Relaxed structures from a DFT study of Te on As's site at the As core of the 30° Shockley partial in GaAs (F-43m)

They can include metastable forms and reference structures, such as a clean host or a free molecule. Learned potentials proposed many of the starting structures, and made any amorphous part.

The defect in the dipole's cell (As287Ga288Te, charge -1), relaxed in r2SCAN:
576
Lattice="21.4436 -19.6645 0.9696 20.3312 19.6645 -0.8532 0 0 16.0337" pbc="T T T"
As 12.491 9.4 -0.36
Ga 28.729 10.238 -0.281
As 17.193 6.128 -0.185
As 24.155 6.126 -0.153
Ga 19.514 6.94 -0.151
Ga 26.461 6.943 -0.204
As 19.49 9.395 -0.163
As 26.431 9.395 -0.205
Ga 14.826 10.21 -0.233
Ga 21.807 10.211 -0.155
As 14.851 12.672 -0.205
Ga 17.255 3.675 -0.119
Ga 24.221 3.674 -0.101
As 21.811 12.667 -0.117
Ga 17.183 13.484 -0.131
Ga 24.124 13.487 -0.141
As 24.158 15.944 -0.062
As 17.242 15.94 -0.044
Ga 19.571 16.774 -0.016
Ga 15.157 0.398 0.08
Ga 26.859 -2.859 0.234
As 12.874 -0.43 0.176
Ga 12.963 -2.892 0.288
As 31.641 -3.586 0.393
Ga 10.718 -6.224 0.51
Ga 31.622 -6.067 0.494
As 10.7 -3.791 0.549
As 8.394 -6.99 0.608
Ga 6.137 -2.892 0.746
Ga 33.997 -2.807 0.861
As 6.23 -0.422 0.93
Ga 3.958 0.423 1.002
As 41.189 -0.426 1.1
Ga 38.91 0.413 1.16
As 4.215 2.88 1.217
As 34.157 -0.365 1.279
Ga 6.566 3.697 1.291
As 6.632 6.153 1.377
Ga 34.487 3.746 1.507
As 34.526 6.187 1.536
Ga 8.981 6.926 1.554
Ga 11.326 10.253 1.616
As 11.382 2.767 1.694
As 32.187 2.996 1.675
As 13.675 6.102 1.722
Ga 29.907 6.994 1.672
As 29.894 9.43 1.694
Ga 13.72 3.634 1.797
Ga 27.678 3.678 1.849
As 27.621 6.133 1.791
Ga 16.006 6.93 1.804
As 15.994 9.391 1.784
As 22.962 9.389 1.845
Ga 18.321 10.207 1.838
Ga 25.271 10.202 1.808
As 25.261 12.65 1.847
As 18.445 2.856 1.902
As 25.382 2.855 1.909
Ga 20.752 3.673 1.915
As 20.684 6.125 1.859
Ga 22.995 6.938 1.852
As 18.335 12.664 1.876
Ga 20.655 13.485 1.896
As 23.222 -0.421 2.045
As 30.039 -0.409 1.953
Ga 18.623 0.408 2.041
Ga 25.52 0.402 2.007
As 20.699 15.941 1.979
Ga 23.015 16.777 1.964
As 16.35 -0.428 2.068
As 18.721 -16.788 2.211
Ga 21.034 -15.957 2.181
As 21.047 -3.687 2.185
Ga 16.425 -2.881 2.2
Ga 23.357 -2.872 2.188
Ga 11.639 0.351 2.203
As 21.103 -13.502 2.254
Ga 16.498 -12.672 2.311
Ga 23.423 -12.682 2.265
As 16.504 -10.223 2.333
As 23.448 -10.226 2.29
Ga 18.812 -9.407 2.289
Ga 25.773 -9.415 2.338
As 18.792 -6.955 2.27
As 25.767 -6.957 2.307
Ga 14.175 -6.172 2.336
Ga 21.103 -6.14 2.255
As 14.137 -3.721 2.274
As 28.05 -3.68 2.283
Ga 30.37 -2.822 2.319
Ga 11.892 -9.482 2.441
Ga 28.092 -6.136 2.377
Ga 32.165 0.655 2.375
As 30.448 -10.26 2.482
As 11.896 -7.056 2.456
As 32.79 -6.935 2.534
Ga 7.234 -6.206 2.635
Ga 9.541 -3.024 2.61
As 7.231 -3.766 2.718
Ga 35.132 -6.151 2.757
As 35.185 -3.693 2.844
Ga 37.54 -2.892 2.94
As 2.788 -0.421 2.97
Ga 0.514 0.421 3.025
Ga 7.348 0.419 2.977
As 9.531 -0.629 3.236
As 37.777 -0.438 3.15
Ga 35.497 0.364 3.248
As 7.753 2.845 3.293
As 35.611 2.853 3.462
Ga 10.151 3.584 3.621
As 10.154 6.07 3.594
Ga 33.38 6.989 3.563
As 12.491 9.402 3.646
Ga 31.082 3.849 3.69
As 31.05 6.263 3.681
Ga 12.486 6.925 3.696
Ga 28.734 10.212 3.723
As 14.95 2.844 3.836
As 28.84 2.862 3.841
As 17.196 6.128 3.822
Ga 26.463 6.944 3.802
As 19.489 9.393 3.844
As 26.43 9.392 3.801
Ga 14.823 10.217 3.775
As 14.843 12.68 3.805
As 21.919 2.853 3.931
Ga 17.262 3.675 3.885
Ga 24.219 3.67 3.908
As 24.158 6.123 3.855
Ga 19.515 6.94 3.856
Ga 21.806 10.209 3.853
As 21.808 12.662 3.889
Ga 17.176 13.487 3.883
Ga 24.12 13.482 3.865
As 24.144 15.934 3.942
Ga 22.064 0.401 4.041
Ga 28.912 0.381 3.978
As 17.228 15.943 3.977
Ga 19.556 16.776 4
As 12.969 -0.468 4.118
As 19.772 -0.417 4.063
As 26.628 -0.422 4.055
Ga 15.214 0.403 4.051
As 22.172 -16.783 4.179
Ga 17.572 -15.965 4.234
Ga 24.504 -15.952 4.196
As 17.584 -3.693 4.212
As 24.532 -3.692 4.218
Ga 19.883 -2.869 4.18
As 17.637 -13.506 4.3
As 24.579 -13.496 4.272
Ga 19.947 -12.685 4.267
Ga 26.916 -12.692 4.347
As 19.965 -10.228 4.292
Ga 15.35 -9.415 4.349
Ga 22.281 -9.412 4.291
As 15.333 -6.967 4.337
As 22.267 -6.957 4.27
Ga 17.635 -6.144 4.277
Ga 24.586 -6.145 4.295
Ga 12.991 -2.927 4.287
Ga 26.848 -2.866 4.252
As 13.05 -10.243 4.44
As 26.949 -10.228 4.358
As 29.296 -6.937 4.408
As 31.655 -3.585 4.399
Ga 29.283 -9.412 4.461
Ga 10.738 -6.314 4.478
Ga 31.626 -6.069 4.5
As 10.76 -3.907 4.487
As 8.398 -7.014 4.611
Ga 6.112 -2.889 4.747
Ga 34.034 -2.847 4.855
As 6.156 -0.424 4.921
Ga 32.249 0.65 4.859
Ga 3.912 0.436 4.993
As 41.139 -0.423 5.135
Ga 38.854 0.412 5.206
As 4.218 2.882 5.224
As 34.369 -0.433 5.278
Ga 6.591 3.662 5.304
As 6.638 6.129 5.388
Ga 34.507 3.75 5.486
As 34.535 6.188 5.546
As 32.224 2.975 5.639
Ga 8.983 6.921 5.564
Ga 11.325 10.251 5.624
As 11.429 2.793 5.687
As 13.689 6.123 5.726
Ga 29.903 7.005 5.714
As 29.893 9.44 5.721
As 9.58 -0.637 5.803
Ga 13.742 3.663 5.8
Ga 27.67 3.684 5.829
As 27.618 6.139 5.801
Ga 16.015 6.941 5.81
As 16 9.398 5.789
Ga 18.325 10.209 5.846
Ga 25.275 10.207 5.816
As 25.269 12.657 5.85
As 30.239 -0.352 5.948
As 18.443 2.857 5.912
As 25.376 2.856 5.919
Ga 20.752 3.673 5.925
As 20.685 6.126 5.867
Ga 22.996 6.939 5.858
As 22.965 9.392 5.852
As 18.339 12.664 5.881
Ga 20.658 13.485 5.903
Ga 25.486 0.402 6.045
As 20.702 15.939 5.983
Ga 23.015 16.776 5.968
As 16.332 -0.422 6.083
As 23.2 -0.423 6.072
Ga 11.778 0.371 6.066
Ga 18.613 0.408 6.055
As 18.707 -16.788 6.226
Ga 21.023 -15.956 6.195
As 21.043 -3.688 6.201
Ga 16.425 -2.875 6.21
Ga 23.352 -2.873 6.202
As 21.098 -13.5 6.265
Ga 16.503 -12.668 6.32
Ga 23.42 -12.679 6.278
As 16.505 -10.219 6.347
As 23.449 -10.222 6.3
Ga 18.812 -9.406 6.302
Ga 25.776 -9.409 6.348
As 18.791 -6.955 6.285
As 25.774 -6.949 6.315
Ga 14.171 -6.168 6.348
Ga 21.101 -6.14 6.268
As 14.141 -3.719 6.293
As 28.073 -3.66 6.288
Ga 30.398 -2.785 6.318
Ga 28.103 -6.123 6.384
Ga 9.58 -3.024 6.438
As 30.447 -10.265 6.49
Ga 11.89 -9.468 6.468
As 11.889 -7.041 6.479
As 32.787 -6.936 6.545
Ga 7.242 -6.185 6.631
As 7.256 -3.744 6.7
Ga 35.126 -6.15 6.777
As 35.169 -3.691 6.88
Ga 7.495 0.36 6.876
Ga 37.519 -2.88 6.961
As 2.788 -0.424 6.97
Ga 0.525 0.423 7.028
As 37.692 -0.42 7.205
Ga 35.401 0.443 7.337
As 7.808 2.8 7.295
As 35.593 2.901 7.485
Ga 10.182 3.576 7.624
As 10.165 6.066 7.597
Ga 33.377 6.979 7.576
Ga 31.083 3.728 7.677
As 31.07 6.179 7.681
Ga 12.491 6.929 7.702
As 12.495 9.405 7.654
Ga 28.73 10.247 7.73
As 14.944 2.854 7.843
As 28.811 2.884 7.841
As 17.197 6.131 7.83
Ga 26.461 6.947 7.812
As 26.433 9.399 7.81
Ga 14.828 10.214 7.783
As 14.852 12.674 7.812
Ga 28.997 0.44 7.913
As 21.918 2.854 7.943
Ga 17.258 3.677 7.894
Ga 24.221 3.675 7.918
As 24.156 6.128 7.865
Ga 19.516 6.942 7.864
As 19.492 9.396 7.853
Ga 21.809 10.213 7.861
As 21.814 12.667 7.896
Ga 17.183 13.485 7.888
Ga 24.126 13.491 7.868
As 24.164 15.944 7.94
As 26.698 -0.41 8.034
Ga 15.136 0.405 8.048
As 17.241 15.94 7.975
Ga 19.569 16.773 8.006
As 12.863 -0.435 8.123
As 19.75 -0.417 8.082
Ga 22.042 0.402 8.062
As 22.177 -16.782 8.184
Ga 24.511 -15.952 8.201
As 17.572 -3.689 8.228
As 24.54 -3.684 8.225
Ga 19.873 -2.869 8.194
Ga 17.571 -15.958 8.251
As 17.635 -13.501 8.313
As 24.582 -13.497 8.279
Ga 19.947 -12.682 8.279
Ga 26.92 -12.698 8.35
As 19.967 -10.226 8.303
Ga 22.283 -9.408 8.301
As 22.271 -6.953 8.279
Ga 17.626 -6.142 8.289
Ga 24.591 -6.139 8.302
Ga 12.957 -2.89 8.274
Ga 26.859 -2.858 8.253
As 26.95 -10.232 8.363
Ga 15.343 -9.415 8.363
As 15.323 -6.965 8.353
As 29.293 -6.937 8.417
As 31.64 -3.587 8.411
As 13.042 -10.244 8.461
Ga 29.283 -9.412 8.467
Ga 10.714 -6.198 8.465
Ga 31.622 -6.069 8.51
As 10.695 -3.767 8.464
As 8.398 -6.982 8.614
Ga 6.139 -2.871 8.74
Ga 33.996 -2.809 8.88
As 6.254 -0.412 8.881
Ga 3.981 0.418 8.956
As 41.177 -0.428 9.137
Ga 38.902 0.412 9.19
As 4.232 2.872 9.22
As 34.158 -0.367 9.301
Ga 6.606 3.644 9.291
As 6.647 6.118 9.383
Ga 34.487 3.746 9.53
As 34.527 6.188 9.565
Ga 8.987 6.922 9.563
Ga 11.328 10.252 9.631
As 9.443 -0.566 9.729
As 11.423 2.797 9.7
As 32.187 2.996 9.694
As 13.689 6.126 9.734
Ga 29.909 7.006 9.689
As 29.891 9.445 9.711
Ga 13.732 3.665 9.809
As 27.623 6.14 9.808
Ga 16.016 6.944 9.819
As 16.002 9.402 9.8
Ga 25.274 10.212 9.823
As 18.435 2.858 9.921
As 25.383 2.858 9.927
Ga 20.746 3.672 9.933
Ga 27.679 3.683 9.867
As 20.682 6.125 9.877
Ga 22.994 6.94 9.869
As 22.965 9.393 9.861
Ga 18.327 10.214 9.855
As 18.342 12.67 9.892
As 25.269 12.661 9.856
Ga 20.664 13.49 9.911
As 30.042 -0.409 9.97
Ga 25.52 0.405 10.027
As 20.715 15.945 9.994
Ga 23.035 16.78 9.97
As 16.277 -0.415 10.085
As 23.221 -0.419 10.069
Ga 11.61 0.354 10.084
Ga 18.571 0.408 10.063
As 18.719 -16.789 10.23
Ga 21.032 -15.957 10.199
As 21.045 -3.686 10.209
Ga 16.397 -2.867 10.219
Ga 23.356 -2.87 10.209
As 21.102 -13.502 10.272
Ga 16.498 -12.669 10.333
Ga 23.422 -12.681 10.284
As 23.449 -10.225 10.308
Ga 18.812 -9.405 10.311
As 18.791 -6.953 10.293
As 25.768 -6.956 10.322
Ga 21.102 -6.138 10.275
As 14.103 -3.694 10.294
As 28.052 -3.68 10.3
Ga 30.371 -2.822 10.337
As 16.503 -10.219 10.357
Ga 25.774 -9.412 10.351
Ga 14.153 -6.145 10.355
Ga 28.093 -6.136 10.394
Ga 32.167 0.656 10.395
As 30.45 -10.263 10.496
Ga 11.872 -9.418 10.468
As 11.853 -6.972 10.476
Ga 9.523 -2.855 10.454
As 32.791 -6.935 10.551
Ga 7.24 -6.179 10.639
As 7.256 -3.743 10.703
Ga 35.133 -6.151 10.775
As 35.186 -3.693 10.863
Ga 7.568 0.389 10.899
Ga 37.542 -2.893 10.96
As 2.84 -0.418 10.963
Ga 0.553 0.418 11.04
As 37.777 -0.44 11.179
Ga 35.498 0.361 11.272
As 7.787 2.833 11.318
As 35.614 2.849 11.481
Ga 10.159 3.6 11.608
As 10.165 6.083 11.607
Ga 33.373 7.013 11.579
Ga 31.083 3.854 11.707
As 31.049 6.27 11.697
Ga 12.494 6.935 11.71
As 12.496 9.41 11.664
Ga 28.737 10.233 11.739
As 17.193 6.128 11.84
Ga 26.464 6.953 11.818
As 26.433 9.403 11.817
Ga 14.828 10.222 11.792
As 14.849 12.685 11.823
As 14.934 2.854 11.854
As 21.915 2.854 11.948
As 28.842 2.865 11.858
Ga 17.253 3.674 11.905
Ga 24.218 3.672 11.925
As 24.159 6.126 11.872
Ga 19.513 6.94 11.874
As 19.492 9.395 11.861
Ga 21.809 10.213 11.869
As 21.817 12.668 11.905
Ga 17.182 13.49 11.9
Ga 24.13 13.49 11.877
Ga 28.915 0.383 11.994
As 17.239 15.946 11.994
As 24.169 15.946 11.954
Ga 19.572 16.777 12.015
As 12.809 -0.445 12.113
As 19.746 -0.415 12.076
As 26.632 -0.422 12.071
Ga 15.098 0.406 12.071
Ga 22.046 0.402 12.057
As 22.184 -16.784 12.189
Ga 24.517 -15.958 12.196
As 17.565 -3.684 12.227
As 24.534 -3.692 12.234
Ga 19.869 -2.866 12.197
Ga 17.574 -15.967 12.253
As 17.64 -13.508 12.318
As 24.586 -13.501 12.284
Ga 19.95 -12.686 12.285
Ga 26.921 -12.692 12.34
As 19.968 -10.23 12.309
Ga 22.284 -9.412 12.308
As 22.27 -6.958 12.286
Ga 17.623 -6.136 12.293
Ga 24.588 -6.145 12.311
Ga 12.945 -2.891 12.307
Ga 26.85 -2.866 12.268
As 26.951 -10.228 12.364
Ga 15.343 -9.4 12.367
As 15.317 -6.952 12.353
As 29.298 -6.938 12.424
As 31.656 -3.586 12.416
As 13.036 -10.209 12.456
Ga 29.286 -9.413 12.474
Ga 10.686 -6.152 12.49
Ga 31.627 -6.07 12.517
As 10.65 -3.697 12.469
As 8.39 -6.988 12.624
Ga 6.15 -2.894 12.741
Ga 34.034 -2.848 12.873
As 6.305 -0.425 12.859
Ga 32.248 0.652 12.878
Ga 4.021 0.423 12.962
As 41.171 -0.422 13.151
Ga 38.877 0.411 13.224
As 4.233 2.88 13.227
As 34.365 -0.434 13.297
Ga 6.581 3.703 13.282
As 6.638 6.158 13.389
Ga 34.507 3.751 13.498
As 34.535 6.19 13.551
Ga 8.986 6.928 13.574
Ga 11.328 10.253 13.642
As 11.407 2.826 13.706
As 32.224 2.977 13.655
As 13.686 6.129 13.747
Ga 29.904 7.014 13.729
As 29.89 9.451 13.736
Ga 13.738 3.671 13.823
Ga 27.671 3.687 13.844
As 27.619 6.144 13.816
Ga 16.015 6.943 13.828
As 16.001 9.4 13.807
Ga 25.271 10.202 13.835
As 18.435 2.856 13.93
As 25.377 2.857 13.933
Ga 20.746 3.67 13.943
As 20.681 6.123 13.885
Ga 22.993 6.937 13.876
As 22.962 9.389 13.869
Ga 18.328 10.211 13.863
As 18.345 12.667 13.898
As 25.259 12.652 13.871
Ga 20.666 13.489 13.918
As 30.239 -0.352 13.965
As 20.72 15.945 14.001
Ga 23.038 16.783 13.982
As 16.276 -0.417 14.092
As 23.2 -0.423 14.079
Ga 11.775 0.433 14.13
Ga 18.575 0.405 14.064
Ga 25.486 0.403 14.057
As 18.716 -16.789 14.24
Ga 21.034 -15.961 14.207
As 21.042 -3.688 14.211
Ga 16.401 -2.868 14.225
Ga 23.352 -2.874 14.215
As 21.104 -13.504 14.28
Ga 16.504 -12.667 14.333
Ga 23.426 -12.683 14.29
As 23.452 -10.225 14.315
Ga 18.813 -9.406 14.315
As 18.791 -6.955 14.294
As 25.777 -6.951 14.329
Ga 21.101 -6.14 14.28
As 14.107 -3.7 14.307
As 28.075 -3.661 14.304
Ga 30.399 -2.785 14.335
As 16.506 -10.218 14.356
Ga 25.779 -9.411 14.358
Ga 14.153 -6.151 14.365
Ga 28.105 -6.123 14.399
As 30.45 -10.259 14.508
Ga 11.87 -9.413 14.473
As 11.849 -6.965 14.482
As 32.789 -6.935 14.563
Ga 9.54 -3.087 14.574
Ga 7.231 -6.207 14.655
As 7.222 -3.765 14.731
Ga 35.129 -6.149 14.794
As 35.172 -3.69 14.896
Ga 7.244 0.489 14.939
Ga 37.523 -2.879 14.975
As 2.873 -0.415 14.971
Ga 0.583 0.417 15.035
Te 9.591 -0.544 15.221
As 37.697 -0.419 15.215
Ga 35.404 0.445 15.349
As 7.73 2.882 15.314
As 35.595 2.903 15.496
Ga 10.143 3.574 15.644
As 10.151 6.065 15.62
Ga 33.376 6.978 15.575
Ga 31.082 3.728 15.692
As 31.069 6.179 15.694
Ga 12.484 6.922 15.725
Ga 28.996 0.44 15.928
As 14.941 2.844 15.865
As 28.811 2.884 15.855
As 26.697 -0.411 16.047
As 21.919 2.853 15.957
As 19.754 -0.419 16.076
Ga 22.045 0.4 16.066
As 22.187 -16.785 16.198
Ga 24.516 -15.958 16.21
As 17.574 -3.693 16.229
As 24.541 -3.687 16.239
Ga 19.874 -2.871 16.202
Ga 17.576 -15.959 16.264
As 17.638 -13.502 16.325
As 24.585 -13.501 16.294
Ga 19.95 -12.683 16.291
As 19.969 -10.227 16.315
Ga 22.285 -9.41 16.315
As 22.272 -6.955 16.292
Ga 17.627 -6.145 16.297
Ga 24.592 -6.142 16.317
Ga 26.917 -12.686 16.359
As 13.041 -10.245 16.445
As 26.949 -10.224 16.378
Ga 15.344 -9.419 16.37
As 15.324 -6.97 16.354
As 29.294 -6.936 16.434
Ga 29.284 -9.41 16.484
